Relaxed crystal structures

TlClO3 (R3m), relaxed in HSE06:
{"group": "R3m", "cell": {"a": 6.05, "c": 9.098}, "sites": [["Tl", "3a", 0, 0, 0], ["Cl", "3a", 0, 0, 0.5018], ["O", "9b", 0.1312, 0.8688, 0.4405]]}

LuOCl (R-3m), relaxed in HSE06:
{"group": "R-3m", "cell": {"a": 3.718, "c": 30.344}, "sites": [["Lu", "6c", 0, 0, 0.1205], ["O", "6c", 0, 0, 0.1942], ["Cl", "6c", 0, 0, 0.3973]]}

Lu3O4Cl (P4/mmm), relaxed in HSE06:
{"group": "P4/mmm", "cell": {"a": 3.828, "c": 8.827}, "sites": [["Lu", "1a", 0, 0, 0], ["Lu", "2h", 0.5, 0.5, 0.2539], ["O", "4i", 0, 0.5, 0.1535], ["Cl", "1b", 0, 0, 0.5]]}

Lu3O4Cl (Cm), relaxed in HSE06:
{"group": "Cm", "cell": {"a": 13.499, "b": 3.679, "c": 5.603, "beta": 120.25}, "sites": [["Lu", "2a", 0, 0, 0], ["Lu", "2a", 0.6343, 0, 0.7109], ["Lu", "2a", 0.3484, 0, 0.2476], ["O", "2a", 0.4681, 0, 0.7015], ["O", "2a", 0.5137, 0, 0.2559], ["O", "2a", 0.1502, 0, 0.9315], ["O", "2a", 0.8317, 0, 0.0408], ["Cl", "2a", 0.223, 0, 0.5046]]}

LuOCl (Pmmn), relaxed in HSE06:
{"group": "Pmmn", "origin": 2, "cell": {"a": 3.677, "b": 4.121, "c": 9.137}, "sites": [["Lu", "2a", 0.25, 0.25, 0.1119], ["O", "2b", 0.25, 0.75, 0.0303], ["Cl", "2b", 0.25, 0.75, 0.6833]]}

Hf2O3Cl2 (C2/m), relaxed in HSE06:
{"group": "C2/m", "cell": {"a": 14.577, "b": 3.432, "c": 10.003, "beta": 140.03}, "sites": [["Hf", "4i", 0.1091, 0, 0.2858], ["O", "2a", 0, 0, 0], ["O", "4i", 0.2811, 0, 0.6285], ["Cl", "4i", 0.4564, 0, 0.2453]]}

Lu3O4Cl (R-3m), relaxed in HSE06:
{"group": "R-3m", "cell": {"a": 3.68, "c": 31.061}, "sites": [["Lu", "3a", 0, 0, 0], ["Lu", "6c", 0, 0, 0.2375], ["O", "6c", 0, 0, 0.0892], ["O", "6c", 0, 0, 0.3044], ["Cl", "3b", 0, 0, 0.5]]}
